Relaxed point defects in Sc4S3 (Cmmm)

Each is one defect in a periodic cell, named by the atoms that it adds and removes. Nearby atoms may have rearranged, and its site needn't be the most stable one. Unless it was free, the lattice is the bulk crystal's, which may come from another functional.

One interstitial He atom (HeS6Sc8), relaxed in r2SCAN with the lattice free:
15
Lattice="-7.3233 0.0003 7.2891 14.6465 -0.0003 -7.289 -10.9849 5.1385 10.934" pbc="T T T"
Sc 9.349 0.034 -3.686
Sc 1.848 0.055 -0.041
Sc 5.574 0.055 -0.041
S 3.711 0.065 1.735
Sc 3.711 2.595 1.832
Sc -1.928 0.034 3.603
He 0.049 0.389 3.614
S 1.821 2.59 3.604
Sc -3.612 2.595 5.377
S -3.612 0.065 5.472
Sc 0.049 2.698 5.51
S -5.392 2.638 7.249
S -1.832 2.638 7.249
Sc -7.274 2.698 8.988
S -9.046 2.591 10.894
